Relaxed structures from a DFT study of C on Si's site near the interface of SiO2 on the polar faces of 4H-SiC

They can include metastable forms and reference structures, such as a clean host or a free molecule. Learned potentials proposed many of the starting structures, and made any amorphous part.

A periodic cell (C92H8O63Si119, charge +2), relaxed in r2SCAN:
282
Lattice="11.0972 0 0 -0.4268 11.089 0 -0.8096 0.6209 25.9901" pbc="T T T"
C 4.054 4.633 0.509
C 4.925 1.622 0.65
C 3.169 7.622 0.625
C 7.949 1.048 0.733
C 6.159 6.86 0.702
C 8.273 9.03 0.7
C 10.844 0.113 0.759
C 1.876 2.385 0.754
C 10.001 3.055 0.791
C 6.998 3.91 0.83
C 0.978 5.302 0.75
C 9.192 6.064 0.804
C 0.183 8.29 0.796
C 5.291 9.778 0.828
C 2.311 10.56 0.753
Si 3.618 2.896 1.228
Si 2.791 5.869 1.211
Si 5.692 5.163 1.34
Si 7.848 7.332 1.348
Si 1.895 8.822 1.335
Si 7.018 10.316 1.27
Si 1.451 0.662 1.371
Si 6.572 2.182 1.356
Si 0.595 3.58 1.387
Si 8.719 4.323 1.395
Si -0.221 6.6 1.444
Si 4.861 8.037 1.376
Si 9.976 9.505 1.371
Si 4.024 11.03 1.363
Si 9.623 1.366 1.493
C 6.574 2.175 3.241
C 3.615 2.882 3.159
C 2.936 5.892 3.214
C 7.891 7.317 3.228
C 1.903 8.805 3.225
C 7.011 10.294 3.193
C 4.037 10.998 3.243
C 1.465 0.668 3.255
C 9.594 1.391 3.33
C 0.634 3.633 3.263
C 8.707 4.372 3.266
C 5.582 5.247 3.266
C -0.183 6.567 3.289
C 4.832 7.87 3.284
C 10 9.521 3.254
Si 2.379 4.144 3.832
C 4.453 6.345 3.827
Si 6.569 8.528 3.843
Si 6.156 0.433 3.863
Si 3.182 1.161 3.855
Si 0.212 1.904 3.918
Si 8.284 2.641 3.89
Si 5.272 3.428 3.85
Si 10.437 4.853 3.892
Si 7.393 5.623 3.862
Si 1.548 7.078 3.864
Si 9.596 7.807 3.889
Si 3.604 9.254 3.872
Si 0.616 10.029 3.878
Si 8.714 10.746 3.898
C 4.454 6.339 5.528
C 5.306 3.374 5.741
C 2.344 4.115 5.735
C 7.443 5.599 5.745
C 1.494 7.077 5.748
C 6.596 8.561 5.732
C 6.168 0.413 5.753
C 3.183 1.166 5.757
C 0.2 1.896 5.792
C 8.293 2.631 5.769
C 10.443 4.849 5.768
C 9.588 7.806 5.768
C 3.603 9.299 5.758
C 0.622 10.028 5.772
C 8.723 10.752 5.777
Si 5.719 5.116 6.31
Si 2.781 5.842 6.33
Si 4.883 8.045 6.32
Si 1.482 0.665 6.404
Si 9.579 1.394 6.386
Si 6.584 2.133 6.377
Si 3.612 2.883 6.391
Si 0.64 3.625 6.381
Si 8.728 4.36 6.371
Si -0.211 6.576 6.373
Si 7.87 7.324 6.367
Si 1.908 8.796 6.396
Si 10.014 9.53 6.401
Si 7.016 10.273 6.394
Si 4.037 11.019 6.39
C 8.729 4.361 8.246
C 5.713 5.123 8.208
C 2.774 5.846 8.245
C -0.21 6.584 8.246
C 7.864 7.334 8.238
C 4.883 8.049 8.231
C 1.477 0.671 8.292
C 9.575 1.392 8.259
C 6.577 2.127 8.257
C 3.612 2.883 8.286
C 0.644 3.629 8.259
C 1.906 8.798 8.281
C 10.011 9.537 8.283
C 7.013 10.279 8.284
C 4.033 11.018 8.284
Si 6.987 3.861 8.827
Si 9.166 6.114 8.832
Si 7.874 0.916 8.922
Si 4.883 1.647 8.946
Si 1.911 2.398 8.932
Si 10.039 3.107 8.858
Si 4.035 4.607 8.911
Si 1.064 5.347 8.903
Si 6.164 6.829 8.881
Si 3.193 7.561 8.91
Si 0.201 8.3 8.909
Si 8.299 9.045 8.91
Si 5.308 9.773 8.912
Si 2.333 10.521 8.923
Si -0.662 11.265 8.917
C 10.051 3.095 10.72
C 6.977 3.853 10.679
C 9.162 6.122 10.677
C 7.876 0.924 10.828
C 1.906 2.411 10.833
C 4.037 4.611 10.818
C 1.056 5.346 10.814
C 6.164 6.831 10.777
C 3.193 7.568 10.816
C 0.192 8.297 10.795
C 8.294 9.047 10.801
C 5.307 9.78 10.818
C 2.325 10.525 10.807
C -0.67 11.277 10.804
C 4.878 1.65 10.869
Si 8.72 4.364 11.11
Si 1.468 0.68 11.425
Si 5.764 5.099 11.398
Si -0.26 6.565 11.41
Si 7.876 7.304 11.4
Si 1.893 8.802 11.432
Si 10.009 9.547 11.414
Si 9.581 1.429 11.474
Si 6.6 2.169 11.463
Si 3.597 2.906 11.514
Si 0.601 3.628 11.472
Si 2.762 5.848 11.466
Si 4.897 8.062 11.475
Si 7.014 10.282 11.453
Si 4.018 10.999 11.492
C 8.743 4.329 12.833
C 1.477 0.677 13.275
C 5.818 5.077 13.273
C -0.285 6.531 13.307
C 7.902 7.266 13.291
C 1.878 8.794 13.302
C 10.017 9.557 13.277
C 7.02 10.277 13.336
C 9.584 1.45 13.442
C 6.619 2.176 13.389
C 0.566 3.626 13.416
C 2.785 5.858 13.367
C 4.921 8.052 13.41
C 4.02 10.976 13.407
C 3.584 2.921 13.469
Si 7.633 5.438 13.817
Si 8.351 2.88 13.905
Si 10.192 4.794 13.871
Si 4.554 6.299 13.943
Si 1.419 7.074 13.917
Si 9.594 7.816 13.869
Si 0.616 10.047 13.908
Si 6.165 0.428 13.986
Si 3.163 1.148 13.981
Si 0.226 1.875 14.017
Si 5.346 3.414 13.983
Si 6.66 8.527 13.984
Si 8.726 10.776 13.954
Si 2.243 4.199 14.066
Si 3.554 9.214 14.055
C 8.712 4.412 15.162
H 1.255 7.147 15.363
O 9.534 7.947 15.495
O 0.67 10.218 15.548
O 6.052 0.437 15.594
O 2.959 1.027 15.606
O 5.516 3.628 15.606
O 4.799 6.16 15.564
O 6.988 8.562 15.609
O 8.731 10.518 15.579
O 0.436 1.665 15.668
O 1.98 4.485 15.672
O 3.324 8.933 15.661
Si 1.534 0.549 16.248
H 8.69 4.454 16.248
Si 8.484 9.008 16.16
Si 5.185 4.912 16.546
H 10.412 1.777 17.146
Si 2.39 5.129 17.121
O 2.437 6.745 17.101
Si 3.077 8.241 17.134
Si 6.222 0.742 17.166
O 7.451 1.778 17.318
O 3.871 4.559 17.413
O 6.274 5.282 17.669
O 8.756 8.959 17.721
O 4.884 1.445 17.763
O 4.542 8.172 17.793
O 1.227 11.51 17.843
O 6.085 10.393 17.865
O 10.008 1.516 17.984
O 2.085 9.109 18.071
O 1.493 4.571 18.343
Si 8.597 2.153 18.4
O 8.722 3.775 18.514
Si 5.58 9.059 18.647
O 8.954 6.48 18.703
Si 8.391 7.982 18.957
Si 1.475 10.325 18.956
O 6.779 8.056 19.054
Si 4.556 2.21 19.163
O 2.993 2.595 19.288
Si 5.886 5.036 19.272
O 5.491 3.479 19.419
Si 8.706 5.075 19.487
O 0.054 10.02 19.648
Si 1.88 3.691 19.668
H 4.832 5.929 19.741
O 8.136 1.461 19.791
O 4.851 9.552 19.986
O 7.234 5.228 20.147
O 0.528 2.985 20.216
O 2.5 10.662 20.183
O 4.966 1.159 20.313
O 9.045 8.585 20.292
O 9.806 4.866 20.646
Si 4.054 10.758 20.68
Si 10.085 9.7 20.819
O 2.434 4.645 20.888
Si 8.659 1.17 21.286
Si -0.52 3.6 21.302
O 9.245 10.992 21.316
O 9.513 2.478 21.744
O 1.064 6.709 21.752
O -0.226 9.044 22.079
O 7.349 0.924 22.234
Si 1.648 5.251 22.174
O 4.514 10.652 22.235
O 0.402 4.23 22.508
Si 0.209 7.655 22.745
Si 5.614 11.512 23.07
O 9.986 6.806 23.209
O 2.526 5.514 23.517
O 5.214 1.56 23.842
O 1.149 7.931 24.045
O 8.849 4.478 24.12
O 4.117 3.702 24.245
O 9.751 2.035 24.327
O 5.085 5.986 24.322
O 3.946 8.186 24.273
O 6.694 8.232 24.296
O 2.403 10.126 24.348
O 8.703 10.375 24.335
O 6.142 10.645 24.325
O -0.005 11.236 24.333
O 2.607 1.597 24.372
Si 9.621 5.888 24.47
Si 3.677 5.18 24.602
Si 4.07 2.2 24.745
Si 5.325 7.51 24.817
Si 2.449 8.564 24.756
Si 7.311 9.671 24.83
Si 1.497 11.323 24.893
Si 9.627 11.626 24.876
Si 8.79 3.131 25.046
O 7.424 2.159 25.337
O -0.063 5.71 25.314
O 8.588 6.78 25.37
H 0.983 3.019 25.648
H 6.185 4.557 25.724
H -0.647 8.859 25.691
H 4.439 10.355 25.724

A periodic cell (C92H8O63Si119), relaxed in r2SCAN:
282
Lattice="11.0972 0 0 -0.4268 11.089 0 -0.8096 0.6209 25.9901" pbc="T T T"
C 4.059 4.633 0.515
C 3.171 7.621 0.635
C 7.949 1.047 0.749
C 4.93 1.622 0.657
C 6.158 6.86 0.71
C 8.273 9.029 0.708
C 10.845 0.113 0.768
C 1.88 2.382 0.762
C 10.007 3.058 0.8
C 7.004 3.911 0.84
C 0.987 5.307 0.771
C 9.189 6.07 0.825
C 0.182 8.289 0.805
C 5.295 9.778 0.836
C 2.313 10.558 0.762
Si 3.622 2.892 1.238
Si 2.792 5.861 1.22
Si 5.699 5.16 1.35
Si 1.894 8.816 1.345
Si 7.024 10.314 1.283
Si 1.455 0.661 1.381
Si 6.584 2.181 1.365
Si 0.605 3.583 1.394
Si 8.727 4.326 1.405
Si -0.218 6.588 1.448
Si 7.856 7.321 1.356
Si 4.866 8.035 1.385
Si 9.982 9.5 1.379
Si 4.03 11.027 1.372
Si 9.626 1.367 1.501
C 6.575 2.178 3.249
C 3.617 2.882 3.164
C 2.939 5.893 3.22
C 7.891 7.319 3.236
C 1.903 8.805 3.232
C 7.011 10.296 3.201
C 4.038 10.998 3.25
C 1.466 0.667 3.261
C 9.595 1.391 3.335
C 0.635 3.632 3.269
C 8.709 4.372 3.275
C 5.584 5.248 3.273
C -0.181 6.568 3.297
C 4.833 7.873 3.289
C 10 9.521 3.261
Si 2.383 4.142 3.838
C 4.459 6.338 3.826
Si 6.574 8.525 3.849
Si 6.16 0.432 3.868
Si 3.186 1.159 3.861
Si 0.215 1.903 3.923
Si 8.288 2.641 3.896
Si 5.277 3.426 3.857
Si 10.443 4.853 3.898
Si 7.398 5.623 3.869
Si 1.551 7.074 3.868
Si 9.601 7.802 3.892
Si 3.606 9.249 3.877
Si 0.618 10.026 3.883
Si 8.718 10.744 3.902
C 4.457 6.338 5.538
C 5.307 3.376 5.748
C 2.345 4.116 5.739
C 6.596 8.562 5.738
C 6.168 0.415 5.757
C 3.183 1.168 5.762
C 0.2 1.897 5.796
C 8.295 2.633 5.774
C 10.444 4.85 5.774
C 7.445 5.6 5.75
C 1.495 7.078 5.754
C 9.588 7.807 5.773
C 3.603 9.3 5.763
C 0.622 10.029 5.777
C 8.724 10.754 5.781
Si 5.718 5.12 6.313
Si 2.781 5.846 6.332
Si 4.882 8.047 6.322
Si 1.48 0.667 6.406
Si 9.578 1.396 6.388
Si 6.583 2.137 6.378
Si 3.612 2.888 6.393
Si 0.641 3.628 6.382
Si 8.728 4.363 6.374
Si -0.212 6.579 6.374
Si 7.869 7.327 6.369
Si 1.907 8.798 6.397
Si 10.011 9.532 6.402
Si 7.015 10.275 6.395
Si 4.035 11.021 6.391
C 8.731 4.361 8.249
C 5.716 5.122 8.213
C 2.775 5.846 8.249
C -0.21 6.584 8.249
C 7.865 7.334 8.241
C 4.884 8.049 8.235
C 1.478 0.671 8.295
C 9.577 1.393 8.26
C 6.58 2.128 8.26
C 3.613 2.883 8.288
C 0.645 3.629 8.259
C 1.907 8.799 8.284
C 10.012 9.537 8.286
C 7.014 10.279 8.286
C 4.034 11.019 8.286
Si 6.987 3.865 8.826
Si 9.165 6.116 8.831
Si 7.873 0.92 8.917
Si 4.883 1.651 8.941
Si 1.909 2.402 8.928
Si 10.039 3.109 8.854
Si 4.035 4.611 8.907
Si 1.062 5.35 8.899
Si 6.162 6.831 8.879
Si 3.191 7.564 8.906
Si 0.199 8.303 8.906
Si 8.297 9.048 8.908
Si 5.307 9.776 8.909
Si 2.331 10.524 8.92
Si -0.665 11.268 8.913
C 10.05 3.098 10.715
C 6.981 3.854 10.681
C 9.163 6.121 10.68
C 7.877 0.925 10.828
C 1.907 2.41 10.834
C 4.038 4.612 10.819
C 1.056 5.346 10.814
C 6.165 6.831 10.78
C 3.193 7.568 10.817
C 0.193 8.298 10.796
C 8.296 9.047 10.802
C 5.308 9.78 10.819
C 2.326 10.526 10.808
C -0.669 11.276 10.805
C 4.88 1.65 10.87
Si 8.729 4.357 11.106
Si 1.472 0.677 11.417
Si 5.769 5.096 11.391
Si -0.255 6.562 11.401
Si 7.881 7.301 11.393
Si 1.898 8.8 11.423
Si 10.013 9.545 11.405
Si 7.018 10.28 11.444
Si 9.586 1.428 11.459
Si 6.604 2.167 11.452
Si 3.601 2.903 11.502
Si 0.604 3.625 11.459
Si 2.766 5.845 11.456
Si 4.901 8.059 11.464
Si 4.022 10.997 11.481
C 8.735 4.339 12.831
C 1.476 0.678 13.274
C 5.813 5.082 13.274
C -0.285 6.534 13.305
C 7.899 7.272 13.291
C 1.878 8.797 13.3
C 10.016 9.56 13.275
C 7.019 10.28 13.334
C 9.583 1.454 13.439
C 6.618 2.178 13.387
C 0.564 3.628 13.415
C 2.782 5.859 13.364
C 4.918 8.055 13.41
C 4.02 10.98 13.405
C 3.582 2.922 13.467
Si 7.634 5.439 13.807
Si 8.353 2.88 13.891
Si 10.193 4.794 13.859
Si 4.553 6.299 13.93
Si 1.42 7.073 13.905
Si 9.595 7.815 13.857
Si 0.618 10.046 13.896
Si 8.728 10.779 13.94
Si 6.168 0.43 13.971
Si 3.163 1.148 13.969
Si 0.225 1.875 14.002
Si 5.347 3.414 13.968
Si 2.246 4.197 14.05
Si 6.66 8.527 13.972
Si 3.556 9.216 14.04
C 8.717 4.409 15.157
H 1.261 7.147 15.352
O 9.536 7.947 15.49
O 0.673 10.214 15.544
O 6.058 0.44 15.588
O 2.96 1.029 15.602
O 5.511 3.624 15.602
O 4.79 6.163 15.561
O 6.986 8.566 15.607
O 8.732 10.522 15.574
O 0.43 1.662 15.665
O 1.993 4.481 15.669
O 3.328 8.941 15.659
Si 8.484 9.01 16.142
Si 1.534 0.548 16.232
H 8.698 4.45 16.244
Si 5.185 4.913 16.529
H 10.393 1.745 17.107
Si 2.398 5.13 17.108
O 2.442 6.747 17.105
Si 3.079 8.244 17.119
Si 6.218 0.747 17.152
O 7.442 1.786 17.327
O 3.879 4.565 17.418
O 6.276 5.281 17.659
O 8.755 8.96 17.71
O 4.879 1.448 17.755
O 4.542 8.176 17.793
O 1.228 11.507 17.833
O 6.081 10.403 17.867
O 10.007 1.52 17.966
O 2.091 9.106 18.072
O 1.5 4.579 18.337
Si 8.6 2.152 18.396
O 8.726 3.774 18.524
Si 5.58 9.065 18.64
O 8.954 6.482 18.706
Si 8.393 7.988 18.945
Si 1.48 10.327 18.946
O 6.78 8.064 19.051
Si 4.555 2.212 19.153
O 2.993 2.599 19.289
Si 5.883 5.038 19.255
O 5.491 3.481 19.413
Si 8.704 5.077 19.49
Si 1.882 3.701 19.662
H 4.831 5.931 19.727
O 0.064 10.02 19.652
O 8.151 1.456 19.789
O 4.855 9.554 19.985
O 7.227 5.231 20.139
O 0.526 2.998 20.205
O 2.507 10.668 20.175
O 4.971 1.163 20.303
O 9.049 8.591 20.28
O 9.8 4.87 20.653
Si 4.06 10.763 20.678
Si 10.093 9.696 20.82
O 2.437 4.65 20.885
Si 8.665 1.168 21.289
Si -0.517 3.605 21.304
O 9.253 10.989 21.316
O 9.521 2.477 21.739
O 1.065 6.704 21.756
O -0.226 9.03 22.077
O 7.35 0.926 22.226
Si 1.657 5.251 22.182
O 4.521 10.661 22.23
O 0.412 4.224 22.503
Si 0.21 7.645 22.76
Si 5.619 11.518 23.079
O 9.991 6.797 23.22
O 2.539 5.511 23.515
O 5.213 1.568 23.835
O 1.157 7.928 24.047
O 8.863 4.473 24.121
O 4.113 3.701 24.246
O 9.755 2.036 24.331
O 5.084 5.989 24.323
O 3.944 8.185 24.279
O 6.684 8.242 24.296
O 8.703 10.381 24.339
O 6.149 10.65 24.324
O -0.003 11.241 24.339
O 2.616 1.588 24.375
O 2.396 10.122 24.35
Si 9.627 5.886 24.497
Si 3.681 5.179 24.621
Si 4.074 2.201 24.761
Si 5.324 7.511 24.835
Si 2.451 8.564 24.777
Si 7.313 9.673 24.847
Si 1.497 11.322 24.911
Si 9.629 11.629 24.894
Si 8.795 3.132 25.061
O 7.429 2.164 25.339
O -0.05 5.69 25.316
O 8.579 6.774 25.37
H 0.987 3.016 25.657
H 6.191 4.561 25.734
H -0.649 8.86 25.7
H 4.442 10.356 25.733

A periodic cell (C92H8O63Si119, charge -2), relaxed in r2SCAN:
282
Lattice="11.0972 0 0 -0.4268 11.089 0 -0.8096 0.6209 25.9901" pbc="T T T"
C 4.098 4.611 0.516
C 3.188 7.601 0.649
C 7.988 0.995 0.743
C 4.955 1.599 0.654
C 7.083 3.844 0.719
C 6.179 6.821 0.714
C 8.292 8.995 0.709
C 10.873 0.084 0.766
C 1.915 2.364 0.765
C 10.058 3.022 0.797
C 1.02 5.291 0.793
C 9.219 6.041 0.836
C 0.197 8.262 0.804
C 2.336 10.542 0.761
C 5.31 9.749 0.85
Si 3.656 2.884 1.249
Si 6.631 2.147 1.343
Si 5.793 5.074 1.343
Si 2.829 5.84 1.258
Si 7.04 10.271 1.3
Si 1.482 0.646 1.386
Si 0.648 3.566 1.409
Si 8.764 4.286 1.397
Si 7.868 7.283 1.371
Si 4.882 7.999 1.423
Si 1.902 8.803 1.353
Si 9.998 9.471 1.386
Si 4.049 11.007 1.392
Si 9.655 1.336 1.504
Si -0.193 6.569 1.482
C 5.869 4.973 3.138
C 6.626 2.08 3.228
C 3.651 2.882 3.165
C 2.88 5.914 3.213
C 7.89 7.284 3.242
C 1.874 8.84 3.217
C 7.014 10.237 3.213
C 1.476 0.67 3.264
C 9.622 1.362 3.337
C 0.687 3.627 3.281
C 8.803 4.326 3.265
C -0.177 6.581 3.323
C 4.782 7.939 3.306
C 9.995 9.507 3.265
C 4.027 11.008 3.261
Si 3.203 1.175 3.849
Si 5.361 3.391 3.79
Si 2.434 4.169 3.828
Si 7.428 5.539 3.806
Si 6.541 8.467 3.845
Si 6.167 0.385 3.852
Si 0.235 1.906 3.916
Si 8.313 2.615 3.871
Si 10.489 4.851 3.887
Si 1.625 7.112 3.9
Si 9.591 7.777 3.886
Si 3.572 9.231 3.89
Si 0.61 10.03 3.87
Si 8.713 10.719 3.896
C 3.884 6.868 4.077
C 4.342 6.438 5.552
C 5.309 3.374 5.712
C 2.348 4.14 5.746
C 7.441 5.594 5.718
C 6.567 8.552 5.747
C 6.161 0.413 5.755
C 3.174 1.186 5.762
C 0.196 1.904 5.796
C 8.293 2.629 5.763
C 10.441 4.852 5.776
C 1.452 7.094 5.784
C 9.565 7.811 5.777
C 3.578 9.335 5.781
C 0.604 10.04 5.777
C 8.711 10.752 5.782
Si 5.677 5.155 6.195
Si 6.574 2.145 6.35
Si 8.714 4.367 6.346
Si 7.845 7.317 6.343
Si 4.84 8.082 6.348
Si 1.475 0.676 6.393
Si 9.57 1.397 6.37
Si 3.616 2.907 6.364
Si 0.641 3.639 6.368
Si 2.737 5.879 6.367
Si -0.238 6.586 6.368
Si 1.889 8.808 6.393
Si 9.997 9.532 6.39
Si 6.998 10.269 6.38
Si 4.022 11.04 6.381
C 6.567 2.138 8.249
C 8.714 4.367 8.242
C 5.689 5.141 8.171
C 7.845 7.337 8.235
C 1.466 0.681 8.296
C 9.565 1.399 8.255
C 3.603 2.897 8.282
C 0.632 3.638 8.26
C 2.743 5.857 8.281
C -0.234 6.59 8.259
C 4.863 8.073 8.261
C 1.887 8.812 8.295
C 9.995 9.543 8.287
C 6.999 10.286 8.286
C 4.02 11.035 8.293
Si 10.022 3.118 8.837
Si 6.961 3.885 8.79
Si 9.142 6.122 8.82
Si 7.858 0.929 8.898
Si 4.87 1.666 8.925
Si 1.899 2.413 8.913
Si 4.022 4.626 8.886
Si 1.037 5.358 8.9
Si 6.14 6.837 8.856
Si 3.17 7.578 8.909
Si 0.18 8.309 8.9
Si 8.278 9.051 8.892
Si 5.291 9.793 8.908
Si 2.317 10.536 8.914
Si -0.678 11.275 8.9
C 10.034 3.106 10.71
C 6.961 3.867 10.665
C 9.143 6.129 10.678
C 7.862 0.934 10.823
C 1.892 2.42 10.832
C 4.022 4.622 10.816
C 1.035 5.353 10.823
C 6.146 6.839 10.775
C 3.174 7.579 10.827
C 0.176 8.306 10.8
C 8.279 9.055 10.8
C 5.293 9.794 10.826
C 2.311 10.536 10.812
C -0.683 11.284 10.804
C 4.864 1.662 10.867
Si 8.709 4.364 11.09
Si 1.456 0.687 11.409
Si 9.57 1.436 11.444
Si 6.588 2.18 11.433
Si 0.587 3.632 11.449
Si 5.752 5.105 11.376
Si 2.748 5.853 11.447
Si -0.276 6.57 11.393
Si 7.861 7.308 11.379
Si 1.88 8.81 11.419
Si 9.996 9.553 11.396
Si 7.004 10.29 11.433
Si 3.586 2.914 11.488
Si 4.885 8.069 11.453
Si 4.007 11.01 11.474
C 8.717 4.346 12.821
C 1.46 0.687 13.275
C 5.797 5.09 13.268
C -0.303 6.542 13.305
C 7.882 7.281 13.287
C 1.862 8.806 13.303
C 9.999 9.568 13.274
C 7.005 10.289 13.332
C 9.567 1.462 13.438
C 6.603 2.188 13.379
C 0.547 3.635 13.417
C 2.767 5.867 13.365
C 4.903 8.064 13.41
C 4.005 10.991 13.408
C 3.566 2.931 13.466
Si 10.175 4.801 13.849
Si 7.617 5.447 13.795
Si 9.578 7.823 13.849
Si 8.337 2.888 13.879
Si 4.538 6.307 13.921
Si 1.403 7.08 13.899
Si 0.601 10.054 13.892
Si 8.712 10.787 13.934
Si 6.155 0.44 13.961
Si 3.148 1.158 13.964
Si 0.208 1.883 13.997
Si 5.332 3.422 13.957
Si 2.231 4.204 14.043
Si 6.644 8.536 13.964
Si 3.542 9.226 14.032
C 8.699 4.416 15.148
H 1.245 7.152 15.348
O 9.52 7.953 15.486
O 0.657 10.219 15.544
O 6.057 0.452 15.584
O 2.944 1.038 15.602
O 5.498 3.63 15.597
O 4.778 6.172 15.558
O 6.97 8.574 15.604
O 8.717 10.529 15.573
O 0.413 1.667 15.667
O 1.985 4.485 15.67
O 3.319 8.954 15.659
Si 8.469 9.016 16.134
Si 1.519 0.553 16.228
H 8.68 4.457 16.235
Si 5.178 4.921 16.519
Si 6.211 0.755 17.146
H 10.379 1.748 17.082
Si 2.393 5.138 17.103
O 2.436 6.755 17.105
Si 3.074 8.252 17.113
O 7.434 1.792 17.338
O 3.876 4.578 17.417
O 4.869 1.457 17.743
O 6.27 5.287 17.651
O 8.743 8.962 17.703
O 4.538 8.18 17.788
O 1.217 11.507 17.832
O 10.005 1.532 17.95
O 6.069 10.41 17.864
O 2.092 9.111 18.075
O 1.498 4.59 18.336
Si 8.6 2.152 18.401
O 8.72 3.775 18.534
Si 5.57 9.072 18.638
O 8.944 6.486 18.71
Si 8.385 7.995 18.944
Si 1.477 10.332 18.949
O 6.772 8.071 19.049
Si 4.547 2.217 19.143
Si 5.877 5.042 19.246
O 2.984 2.604 19.275
O 5.484 3.486 19.401
Si 8.699 5.08 19.499
Si 1.88 3.711 19.663
H 4.826 5.936 19.718
O 0.065 10.013 19.655
O 8.166 1.441 19.789
O 4.841 9.56 19.979
O 7.218 5.235 20.135
O 0.519 3.009 20.194
O 2.506 10.681 20.172
O 4.969 1.168 20.286
O 9.041 8.6 20.274
O 9.796 4.875 20.658
Si 4.059 10.774 20.686
Si -0.998 9.686 20.834
O 2.446 4.648 20.882
Si 8.673 1.161 21.299
Si -0.513 3.611 21.312
O 9.271 10.989 21.318
O 9.522 2.48 21.726
O 1.074 6.691 21.756
O -0.222 9.001 22.072
O 7.354 0.917 22.216
Si 1.679 5.247 22.198
O 4.528 10.675 22.226
O 0.43 4.215 22.497
Si 0.226 7.625 22.782
Si 5.633 11.511 23.1
O 10.011 6.771 23.229
O 2.561 5.5 23.517
O 5.241 1.568 23.846
O 1.186 7.92 24.043
O 8.919 4.434 24.118
O 4.102 3.678 24.221
O 9.822 2.006 24.31
O 5.097 5.97 24.3
O 3.965 8.161 24.281
O 6.697 8.22 24.288
O 8.714 10.362 24.331
O 6.166 10.617 24.311
O 0.023 11.192 24.336
O 2.64 1.554 24.356
O 2.423 10.096 24.353
Si 9.65 5.862 24.521
Si 3.705 5.158 24.644
Si 4.083 2.188 24.775
Si 2.48 8.541 24.805
Si 5.343 7.48 24.855
Si 7.33 9.643 24.858
Si 1.523 11.294 24.921
Si 9.659 11.597 24.9
Si 8.858 3.09 25.068
O 7.523 2.071 25.324
O -0.025 5.697 25.327
O 8.58 6.737 25.37
H 6.346 4.419 25.618
H 1.016 3.003 25.661
H -0.648 8.821 25.701
H 4.45 10.331 25.748
